Relaxed structures from a DFT study of Al vacancy in Re2Al (I4/mmm)

They can include metastable forms and reference structures, such as a clean host or a free molecule. Learned potentials proposed many of the starting structures, and made any amorphous part.

A periodic cell (Al31Re64), relaxed in r2SCAN:
95
Lattice="0 -11.9363 0 -11.9363 0 0 -5.9681 -5.9681 -9.5668" pbc="T T T"
Al -14.92 -14.919 -9.558
Al -11.938 -14.919 -9.558
Al -14.92 -11.937 -9.558
Al -11.938 -11.937 -9.558
Re -7.461 -16.413 -7.953
Re -7.461 -10.442 -7.953
Re -16.414 -7.46 -7.953
Re -10.443 -7.46 -7.953
Re -7.461 -7.46 -7.954
Re -16.407 -16.406 -7.932
Re -13.429 -16.408 -7.926
Re -10.45 -16.406 -7.932
Re -16.409 -13.428 -7.926
Re -13.429 -13.428 -7.89
Re -10.448 -13.428 -7.926
Re -7.461 -13.428 -7.95
Re -16.407 -10.449 -7.932
Re -13.429 -10.447 -7.926
Re -10.45 -10.45 -7.932
Re -13.429 -7.46 -7.95
Re -14.916 -14.915 -6.383
Re -11.942 -14.915 -6.383
Re -8.946 -14.92 -6.403
Re -5.975 -14.92 -6.403
Re -14.916 -11.941 -6.383
Re -11.942 -11.941 -6.383
Re -8.946 -11.936 -6.404
Re -5.976 -11.936 -6.404
Re -14.921 -8.945 -6.404
Re -11.937 -8.945 -6.404
Re -8.951 -8.95 -6.408
Re -5.971 -8.95 -6.408
Re -14.921 -5.974 -6.403
Re -11.937 -5.974 -6.404
Re -8.951 -5.97 -6.408
Re -5.971 -5.97 -6.408
Al -10.456 -13.428 -4.784
Al -7.461 -13.428 -4.784
Al -4.466 -13.428 -4.784
Al -13.429 -10.455 -4.784
Al -10.442 -10.441 -4.784
Al -7.461 -10.44 -4.784
Al -4.48 -10.441 -4.784
Al -13.429 -7.46 -4.784
Al -10.441 -7.46 -4.784
Al -7.461 -7.46 -4.784
Al -4.481 -7.46 -4.784
Al -13.429 -4.465 -4.784
Al -10.442 -4.479 -4.784
Al -7.461 -4.479 -4.784
Al -4.48 -4.479 -4.784
Re -11.942 -11.941 -3.185
Re -8.946 -11.936 -3.165
Re -5.975 -11.936 -3.165
Re -2.98 -11.941 -3.186
Re -11.937 -8.945 -3.165
Re -8.951 -8.95 -3.16
Re -5.971 -8.95 -3.16
Re -2.985 -8.945 -3.165
Re -11.937 -5.974 -3.165
Re -8.951 -5.97 -3.16
Re -5.971 -5.97 -3.16
Re -2.985 -5.974 -3.165
Re -11.942 -2.979 -3.185
Re -8.946 -2.984 -3.165
Re -5.975 -2.984 -3.165
Re -2.98 -2.978 -3.186
Re -1.493 -1.492 -1.678
Re -10.45 -10.45 -1.637
Re -7.461 -10.442 -1.616
Re -4.471 -10.45 -1.636
Re -1.493 -10.447 -1.643
Re -10.443 -7.46 -1.616
Re -7.461 -7.46 -1.614
Re -4.478 -7.46 -1.616
Re -1.492 -7.46 -1.619
Re -10.45 -4.47 -1.637
Re -7.461 -4.477 -1.616
Re -4.471 -4.47 -1.637
Re -1.493 -4.472 -1.643
Re -10.448 -1.492 -1.643
Re -7.461 -1.492 -1.618
Re -4.473 -1.492 -1.643
Al -11.938 -11.937 -0.011
Al -8.957 -11.931 -0.001
Al -5.964 -11.931 -0.001
Al -2.984 -11.937 -0.011
Al -11.932 -8.957 -0.001
Al -2.989 -8.957 -0.001
Al -11.932 -5.963 -0.001
Al -2.989 -5.963 -0.001
Al -11.938 -2.983 -0.011
Al -8.957 -2.988 -0.001
Al -5.964 -2.988 -0.001
Al -2.984 -2.983 -0.011
